Relaxed surfaces of Ba3ZrNb5O12 (P4/nmm)

Miller indices refer to the conventional cell with roughly a = 6.0 Å, c = 16.7 Å. A slab's termination, or an adsorbate's site, needn't be the most stable one. Unless it was free, the lattice is the bulk crystal's, which may come from another functional.

A (214) slab (30 Ba, 50 Nb, 120 O and 10 Zr atoms), relaxed in r2SCAN with the first 105 atoms held:
210
Lattice="13.2298 0 0 5.2919 19.5651 0 0 0 29.7104" pbc="T T F"
O 5.953 1.251 12.283
Zr 9.922 3.616 12.334
Ba 7.276 6.083 12.32
Nb 4.63 8.556 12.303
O 8.599 10.966 12.326
Ba 15.214 11.033 12.283
Nb 12.568 13.475 12.285
O 9.922 15.866 12.32
Ba 12.568 1.133 12.358
O 13.891 6.036 12.351
Nb 7.276 18.253 12.358
O 5.307 3.985 12.83
O 9.261 18.719 12.845
O 15.876 18.719 12.845
O 11.952 4.017 12.88
O 6.57 8.865 12.873
O 13.215 8.897 12.923
O 7.938 13.728 12.909
O 14.553 13.728 12.909
Nb 5.292 16.224 12.877
Nb 11.907 16.224 12.877
O 9.922 1.916 13.427
O 4.63 6.846 13.403
Ba 11.245 6.799 13.433
Zr 8.599 9.266 13.42
Ba 5.953 11.749 13.395
Nb 16.537 14.194 13.395
O 13.891 16.581 13.433
Ba 3.307 1.849 13.471
Nb 13.891 4.326 13.451
O 12.568 11.631 13.471
Nb 11.245 18.973 13.468
O 2.601 4.717 13.968
O 9.246 4.749 14.018
O 3.984 9.564 13.961
O 10.629 9.597 14.011
O 5.292 14.443 14.022
O 11.907 14.444 14.022
Nb 9.261 16.939 13.989
Nb 15.876 16.939 13.989
O 6.615 19.435 13.957
O 13.23 19.435 13.957
O 13.891 2.682 14.508
Ba 15.214 7.515 14.546
Nb 12.568 9.987 14.528
Ba 9.922 12.465 14.508
Nb 7.276 14.906 14.511
O 17.86 17.297 14.546
Nb 9.922 0.119 14.584
Ba 7.276 2.565 14.584
Zr 4.63 5.048 14.559
O 8.599 7.467 14.576
O 16.537 12.397 14.551
O 5.292 0.586 15.07
O 11.907 0.585 15.07
O 6.66 5.449 15.106
O 13.245 5.416 15.055
O 7.923 10.328 15.149
O 14.508 10.296 15.098
O 9.261 15.159 15.134
O 15.876 15.159 15.134
Nb 6.615 17.655 15.102
Nb 13.23 17.655 15.102
O 12.568 8.277 15.628
Zr 3.307 10.697 15.645
Ba 13.891 13.18 15.621
Nb 11.245 15.626 15.621
Nb 0.661 0.839 15.694
O 4.63 3.348 15.653
Ba 11.245 3.28 15.696
Nb 8.599 5.757 15.676
Ba 5.953 8.23 15.658
O 7.276 13.063 15.696
O 8.599 18.013 15.658
O 2.646 1.301 16.183
O 9.261 1.301 16.183
O 10.539 6.148 16.193
O 3.954 6.181 16.244
O 5.337 11.028 16.236
O 11.922 10.996 16.186
O 6.615 15.875 16.247
O 13.23 15.875 16.247
Nb 10.584 18.371 16.215
Nb 17.199 18.371 16.215
O 8.599 4.113 16.733
Ba 4.63 13.896 16.733
Nb 15.214 16.337 16.736
Nb 4.63 1.55 16.809
Ba 1.984 3.996 16.809
Zr 12.568 6.479 16.785
O 3.307 8.899 16.802
Ba 9.922 8.946 16.771
Nb 7.276 11.419 16.754
O 11.245 13.828 16.777
O 12.568 18.728 16.771
O 6.615 2.017 17.295
O 13.23 2.017 17.295
O 7.953 6.848 17.281
O 14.598 6.88 17.331
O 9.216 11.727 17.324
Nb 7.938 19.086 17.328
Nb 14.553 19.086 17.328
O 15.861 11.76 17.374
O 10.584 16.59 17.36
O 17.199 16.591 17.36
O 11.528 3.093 8.113
O 7.264 15.294 8.187
O 10.483 6.036 8.644
O 9.429 1.375 8.741
Ba 8.507 4.236 8.925
Nb 11.169 1.637 9.124
Nb 8.73 16.089 9.139
Ba 5.765 18.357 9.072
O 13.531 1.576 9.276
O 9.748 8.952 9.34
O 10.797 16.275 9.306
Nb 6.737 14.028 9.614
O 17.22 16.526 9.564
O 6.534 1.716 9.712
O 8.081 6.762 9.811
Ba 12.338 4.819 9.944
Nb 9.908 7.195 9.954
Ba 7.199 9.187 10.03
O 16.747 19.366 10.046
O 6.027 4.535 10.188
Ba 10.044 19.401 10.235
Zr 1.922 2.161 10.259
Nb 4.718 12.132 10.255
Nb 12.595 16.62 10.281
O 3.937 2.563 10.532
O 13.808 9.759 10.456
Nb 4.036 14.831 10.542
O 6.681 12.12 10.576
O 14.509 17.208 10.597
O 7.973 17.294 10.56
O 11.94 7.45 10.705
Nb 10.52 14.77 10.736
O 10.907 2.559 10.772
O 5.259 7.567 10.848
Nb 6.008 2.888 11.036
Ba 11.264 10.173 11.016
Ba 3.693 5.483 11.149
O 2.095 0.457 11.168
Ba 8.592 0.459 11.15
O 9.988 5.344 11.235
Nb 8.572 12.786 11.202
O 5.976 15.137 11.164
Nb 16.507 17.502 11.197
Zr 13.861 8.025 11.254
O 4.654 10.313 11.286
O 7.977 3.198 11.646
O 10.68 12.867 11.55
O 11.9 17.976 11.639
O 1.253 3.267 11.743
Nb 7.972 15.465 11.694
O 5.304 17.97 11.703
O 2.686 8.145 11.849
O 3.955 13.016 11.799
Nb 14.56 15.475 11.801
O 9.327 8.121 11.906
Zr 11.282 12.165 17.697
O 15.195 14.469 17.723
Ba 8.551 14.713 17.734
O 7.328 9.704 17.88
Nb 5.981 17.086 17.902
O 16.538 19.439 17.925
Nb 8.555 2.301 17.953
O 12.603 4.749 18.072
Nb 3.194 7.064 18.053
Ba 5.674 4.532 18.239
O 11.732 7.642 18.173
Ba 13.945 9.448 18.209
O 3.916 2.636 18.307
O 10.522 2.715 18.43
O 6.626 12.462 18.417
O 7.979 17.276 18.404
Nb 0.084 0.14 18.534
Nb 6.556 0.295 18.477
O 5.259 7.441 18.521
O 13.107 12.495 18.474
O 14.527 17.285 18.457
Nb 12.375 2.934 18.708
O 3.269 5.404 18.783
Zr 7.15 7.912 18.782
Ba 12.697 15.421 18.933
O 1.975 0.623 18.979
Ba 4.18 10.279 19.041
Nb 15.073 12.891 19.128
O 6.012 15.25 19.064
Nb 9.834 17.89 19.145
Ba 9.852 5.571 19.194
O 7.924 3.49 19.427
O 2.694 8.268 19.37
Nb 3.975 0.929 19.466
O 5.259 18.009 19.503
O 11.857 17.993 19.549
O 3.949 13.187 19.579
Nb 10.433 0.923 19.772
Zr 5.824 13.516 19.835
O 15.164 11.251 19.929
O 5.848 1.469 20.038
O 8.271 7.221 20.122
Ba 16.496 16.35 20.071
O 14.598 14.206 20.321
Nb 13.662 18.678 20.303
Nb 7.875 1.735 20.594
O 9.221 18.806 20.632
O 15.627 18.727 20.667
O 9.749 2.092 21.132
O 7.722 0.07 21.754

A (100) slab (12 Ba, 20 Nb, 48 O and 4 Zr atoms), relaxed in r2SCAN:
84
Lattice="5.9165 0 0 0 16.4553 0 0 0 27.6332" pbc="T T F"
O 2.112 9.748 7.676
O 2.946 6.017 7.883
Nb 2.953 7.997 8.086
O 2.963 14.316 8.211
O 5.898 14.315 8.22
Ba 4.409 12.373 9.21
Ba 4.435 16.174 9.239
O 1.415 4.036 9.299
O 4.466 8.168 9.318
Nb 1.475 14.29 9.265
Ba 4.449 4.278 9.378
Nb 1.67 6.175 9.438
Nb 1.541 10.167 9.463
O 1.505 16.426 9.465
Zr 1.479 2.022 9.598
O 1.477 12.328 9.559
O 3.087 2.114 10.742
O 5.915 6.106 10.748
Nb 0.041 8.224 10.727
O 5.85 2.04 10.799
Nb 2.941 8.257 10.81
O 3.008 10.369 10.846
O 5.868 10.364 10.764
O 2.988 6.091 10.903
O 0.061 14.428 10.987
O 2.945 14.395 10.97
O 4.435 0.079 12.342
O 4.49 4.059 12.302
O 1.52 8.199 12.329
Nb 4.499 10.201 12.326
Ba 1.5 12.282 12.3
Zr 4.453 14.353 12.319
Ba 1.491 16.353 12.344
Nb 4.453 2.089 12.354
Ba 1.498 4.238 12.418
Nb 4.507 6.255 12.356
O 4.483 12.332 12.408
O 5.906 2.05 13.688
O 2.977 2.057 13.662
O 0.063 6.12 13.823
O 3.02 6.119 13.837
Nb 0.047 8.231 13.775
O 0.062 10.336 13.796
O 3.021 10.335 13.81
Nb 3.006 8.224 13.858
O 2.948 14.405 13.946
O 0.019 14.398 13.972
O 1.525 4.123 15.225
Ba 4.456 12.217 15.215
Ba 4.449 0.103 15.289
Zr 1.494 2.102 15.314
Ba 4.458 4.173 15.333
Nb 1.541 6.254 15.307
O 4.478 8.256 15.304
Nb 1.549 10.2 15.277
O 1.532 12.396 15.331
Nb 1.495 14.367 15.279
O 1.476 16.376 15.291
O 3.019 2.027 16.646
O 5.904 2.06 16.663
O 0.03 10.364 16.73
O 0.05 6.086 16.787
Nb 5.9 8.198 16.823
O 2.891 14.416 16.834
O 2.91 6.091 16.869
Nb 2.999 8.232 16.906
O 2.957 10.349 16.885
O 0.129 14.341 16.891
Zr 4.437 14.433 18.035
O 4.435 4.127 18.074
O 4.463 0.029 18.168
Nb 4.499 6.288 18.17
Nb 4.628 10.281 18.195
O 1.508 8.287 18.316
Ba 1.491 12.178 18.255
O 4.373 12.419 18.334
Ba 1.476 0.281 18.394
Nb 4.434 2.165 18.369
Ba 1.451 4.082 18.423
O 0.005 2.139 19.423
O 2.94 2.141 19.413
Nb 5.911 8.458 19.547
O 5.904 10.439 19.75
O 5.07 6.707 19.957

A (201) slab (24 Ba, 40 Nb, 96 O and 8 Zr atoms), relaxed in r2SCAN:
168
Lattice="5.9165 0 0 0 33.4382 0 0 0 28.1025" pbc="T T F"
O 2.973 14.097 8.154
O 5.902 14.097 8.154
O 1.479 24.65 8.307
O 4.437 28.732 8.374
O 2.974 1.485 8.792
O 5.9 1.485 8.792
Nb 1.479 9.805 8.829
Ba 4.437 12.02 8.829
O 1.479 11.868 9.005
Nb 4.437 26.888 9.085
Nb 1.479 13.911 9.176
Ba 1.479 28.562 9.196
O 3.014 5.647 9.271
O 5.86 5.647 9.271
O 0.008 22.324 9.416
O 2.95 22.324 9.416
Zr 4.437 30.578 9.501
O 4.437 32.524 9.548
Ba 1.479 32.994 9.491
Nb 0.017 7.539 9.604
Nb 2.941 7.539 9.604
Ba 4.437 15.725 9.554
Nb 0.085 24.278 9.61
Nb 2.873 24.278 9.61
Ba 1.479 3.547 9.681
O 1.479 15.926 9.748
Nb 4.437 1.415 9.874
O 2.977 9.716 10.05
O 5.898 9.716 10.05
O 0.05 26.462 10.133
O 2.908 26.462 10.133
Zr 1.479 17.941 10.306
Ba 4.437 20.413 10.274
O 1.479 19.944 10.39
O 4.437 3.243 10.478
Nb 4.437 5.405 10.709
Nb 1.479 22.105 10.733
O 0.02 30.221 10.75
O 2.938 30.221 10.75
O 0.035 13.639 10.872
O 2.923 13.639 10.872
O 1.479 7.371 11.091
O 4.437 24.083 11.14
Nb 4.437 9.284 11.444
O 3.023 0.843 11.488
O 5.852 0.843 11.488
O 3.045 17.704 11.451
O 5.83 17.704 11.451
Nb 1.479 25.982 11.581
Ba 1.479 11.35 11.874
O 4.437 11.354 11.922
O 1.479 28.137 11.958
O 0.006 5.015 12.156
O 2.952 5.015 12.156
Zr 4.437 13.356 12.214
O 2.964 21.697 12.249
O 5.911 21.697 12.249
Ba 4.437 28.036 12.195
Nb 1.479 30.074 12.333
Nb 2.988 7.082 12.53
Nb 5.887 7.082 12.53
O 1.479 32.025 12.501
Ba 1.479 15.325 12.595
O 4.437 15.479 12.611
Nb 2.971 23.781 12.579
Nb 5.904 23.781 12.579
Ba 4.437 32.207 12.59
Zr 1.479 0.774 12.791
O 0.005 9.15 12.942
O 2.953 9.15 12.942
Nb 4.437 17.481 12.984
O 0.002 25.838 13.043
O 2.956 25.838 13.043
Ba 4.437 2.842 13.163
O 1.479 2.737 13.257
O 4.437 19.4 13.306
Ba 1.479 19.623 13.389
Nb 1.479 4.864 13.6
Nb 4.437 21.552 13.726
O 0.026 29.893 13.684
O 2.932 29.893 13.684
O 0.023 13.115 13.812
O 2.935 13.115 13.812
O 4.437 6.809 14.022
O 1.479 23.488 14.08
O 2.981 17.183 14.29
O 5.893 17.183 14.29
O 2.985 0.405 14.419
O 5.89 0.405 14.419
Nb 1.479 8.745 14.377
Nb 4.437 25.434 14.503
Ba 4.437 10.674 14.714
O 1.479 10.898 14.797
O 4.437 27.561 14.846
Ba 1.479 27.455 14.94
O 2.96 4.46 15.059
O 5.914 4.46 15.059
Nb 1.479 12.816 15.119
O 2.964 21.147 15.16
O 5.911 21.147 15.16
Zr 4.437 29.524 15.311
Nb 0.013 6.517 15.524
Nb 2.946 6.517 15.524
O 1.479 14.819 15.492
Ba 4.437 14.972 15.508
Ba 1.479 31.529 15.513
Nb 0.03 23.215 15.572
Nb 2.929 23.215 15.572
O 4.437 31.711 15.601
Nb 4.437 0.224 15.769
Ba 1.479 2.261 15.907
O 0.006 8.601 15.854
O 2.952 8.601 15.854
Zr 1.479 16.941 15.888
O 2.965 25.283 15.946
O 5.91 25.283 15.946
O 4.437 2.16 16.144
O 1.479 18.943 16.18
Ba 4.437 18.947 16.229
Nb 4.437 4.316 16.522
O 0.064 29.454 16.614
O 2.894 29.454 16.614
O 0.087 12.594 16.651
O 2.872 12.594 16.651
Nb 1.479 21.014 16.659
O 1.479 6.215 16.963
O 4.437 22.926 17.012
O 2.993 16.658 17.23
O 5.882 16.658 17.23
O 2.978 0.077 17.352
O 5.897 0.077 17.352
Nb 4.437 8.192 17.37
Nb 1.479 24.893 17.394
O 1.479 27.054 17.624
O 4.437 10.353 17.712
Ba 1.479 9.885 17.829
Zr 4.437 12.356 17.797
O 3.008 3.836 17.969
O 5.867 3.836 17.969
O 0.019 20.581 18.053
O 2.94 20.581 18.053
Nb 1.479 28.883 18.228
O 4.437 14.372 18.355
Ba 4.437 26.751 18.421
Nb 3.044 6.02 18.493
Nb 5.831 6.02 18.493
Ba 1.479 14.573 18.549
Nb 2.975 22.759 18.499
Nb 5.899 22.759 18.499
Ba 4.437 30.742 18.612
O 1.479 31.212 18.555
Zr 1.479 33.158 18.601
O 2.967 7.973 18.686
O 5.908 7.973 18.686
O 0.056 24.651 18.831
O 2.902 24.651 18.831
Ba 4.437 1.736 18.906
Nb 4.437 16.387 18.927
Nb 1.479 3.41 19.017
O 4.437 18.429 19.097
Ba 1.479 18.277 19.273
Nb 4.437 20.493 19.273
O 0.016 28.812 19.311
O 2.942 28.812 19.311
O 1.479 1.565 19.729
O 4.437 5.648 19.796
O 0.015 16.2 19.949
O 2.943 16.2 19.949

A (101) slab (24 Ba, 40 Nb, 96 O and 8 Zr atoms), relaxed in r2SCAN with the first 58 atoms held:
168
Lattice="11.8331 0 0 0 17.4866 0 0 0 26.9542" pbc="T T F"
O 1.479 1.359 12.072
Ba 4.437 1.435 12.099
O 7.396 1.359 12.072
Ba 10.354 1.435 12.099
Nb 0 5.741 12.076
Nb 2.958 5.741 12.076
Nb 5.917 5.741 12.076
Nb 8.875 5.741 12.076
Ba 1.479 10.047 12.052
Ba 7.396 10.047 12.052
O 4.437 10.122 12.079
O 10.354 10.122 12.079
Nb 1.479 3.37 12.795
Nb 7.396 3.37 12.795
O 0 7.732 12.792
O 2.958 7.732 12.792
O 5.916 7.732 12.792
O 8.875 7.732 12.792
Zr 4.437 12.024 12.763
Zr 10.354 12.024 12.763
O 2.992 16.393 12.798
O 5.883 16.393 12.798
O 8.908 16.393 12.798
O 11.8 16.393 12.798
O 4.437 5.24 13.468
O 10.354 5.24 13.468
Ba 1.479 13.983 13.468
O 4.437 14.036 13.487
Ba 7.396 13.983 13.468
O 10.354 14.036 13.487
O 0 2.748 14.143
O 2.958 2.748 14.143
O 5.917 2.748 14.143
O 8.875 2.748 14.143
Nb 1.479 7.115 14.142
Nb 7.396 7.115 14.142
O 0.033 11.552 14.201
O 2.925 11.552 14.201
O 5.95 11.552 14.201
O 8.841 11.552 14.201
Nb 4.437 15.95 14.174
Nb 10.354 15.95 14.174
O 4.437 0.302 14.836
O 10.354 0.302 14.836
Ba 4.437 9.046 14.836
Ba 10.354 9.046 14.836
Ba 1.479 0.434 14.883
Ba 7.396 0.434 14.883
Nb 0 4.74 14.859
Nb 2.958 4.74 14.859
Nb 5.917 4.74 14.859
Nb 8.875 4.74 14.859
O 1.479 9.177 14.883
O 7.396 9.177 14.883
O 2.992 15.414 15.518
O 5.883 15.414 15.518
O 8.908 15.414 15.518
O 11.8 15.414 15.518
O 3.864 17.234 7.317
Ba 1.715 15.642 7.845
O 4.445 7.266 7.869
O 8.888 4.863 8.619
O 11.828 4.886 8.622
O 2.985 4.82 8.672
O 5.908 4.793 8.671
Nb 1.439 9.056 8.826
O 2.911 13.617 8.826
O 0.125 13.659 8.793
Nb 4.41 0.454 8.876
Nb 7.435 9.136 8.911
O 5.909 13.453 8.876
O 8.911 13.455 8.873
Nb 10.445 0.549 9.038
O 10.405 2.388 9.116
Nb 3.061 6.741 9.125
Nb 5.813 6.712 9.134
O 4.4 2.305 9.185
Ba 1.486 2.894 9.151
Ba 7.414 2.853 9.168
O 1.458 11.126 9.247
O 7.419 11.092 9.232
Nb 0.086 6.725 9.29
Nb 8.815 6.697 9.297
Ba 4.475 11.327 9.3
Ba 10.333 11.323 9.252
O 0.214 17.243 9.591
Nb 10.359 4.499 9.932
Nb 1.479 13.007 9.895
Nb 7.409 13.134 9.863
O 5.916 17.323 9.866
O 8.962 17.326 9.915
Nb 4.442 4.432 9.983
O 2.972 8.752 9.999
O 5.877 8.752 9.98
O 8.936 8.787 10.011
O 11.799 8.802 10.031
O 3.048 17.301 10.003
Ba 10.336 14.826 10.643
O 1.479 6.256 10.675
O 7.397 6.267 10.674
Ba 4.496 14.833 10.696
O 1.5 14.931 10.777
O 7.41 14.881 10.839
O 0.006 3.765 11.322
O 8.872 3.76 11.321
Nb 4.428 8.103 11.334
Nb 10.365 8.115 11.337
O 2.951 3.747 11.36
O 5.925 3.74 11.358
O 0.021 12.526 11.365
O 2.94 12.509 11.373
O 5.947 12.478 11.414
O 8.856 12.482 11.418
Zr 7.395 16.907 11.403
Zr 1.498 16.88 11.462
Nb 1.469 11.06 15.548
Nb 7.418 11.07 15.482
Nb 4.438 2.365 15.585
Nb 10.356 2.361 15.601
O 0.009 6.73 15.57
O 2.955 6.724 15.593
O 5.924 6.721 15.596
O 8.861 6.726 15.569
O 1.5 12.938 16.081
O 7.367 12.911 16.131
O 1.482 4.202 16.262
O 7.393 4.196 16.26
Ba 4.42 13.115 16.288
Ba 10.424 13.102 16.294
O 2.992 1.726 16.886
O 5.871 1.714 16.902
O 8.883 1.701 16.937
O 0.05 10.617 16.924
O 2.941 10.588 16.936
O 8.867 10.63 16.876
O 11.826 1.695 16.955
Nb 4.444 6.033 17.009
Nb 10.344 6.052 16.962
O 6.012 10.607 17.032
Zr 1.546 14.787 17.142
Zr 7.344 14.872 17.065
Nb 2.923 3.828 17.624
Nb 5.954 3.821 17.623
Ba 1.461 7.677 17.702
O 4.456 8.094 17.742
O 10.316 8.084 17.685
Nb 8.993 3.739 17.792
Nb 11.716 3.755 17.788
Ba 7.417 7.667 17.786
Nb 1.562 1.2 17.958
Nb 7.326 1.208 17.952
Zr 4.458 9.983 18.021
Ba 10.358 16.379 17.979
Zr 10.319 10.016 18.093
O 11.752 14.436 18.105
O 7.335 16.787 18.143
O 11.828 5.664 18.244
O 3.072 14.248 18.204
O 8.851 14.228 18.152
O 1.642 16.808 18.189
O 2.957 5.647 18.305
O 5.915 5.633 18.317
O 8.876 5.645 18.252
O 5.975 14.164 18.28
Ba 4.427 15.986 18.991
O 10.358 3.219 19.067
Ba 7.649 12.237 19.214
O 9.609 10.721 19.68
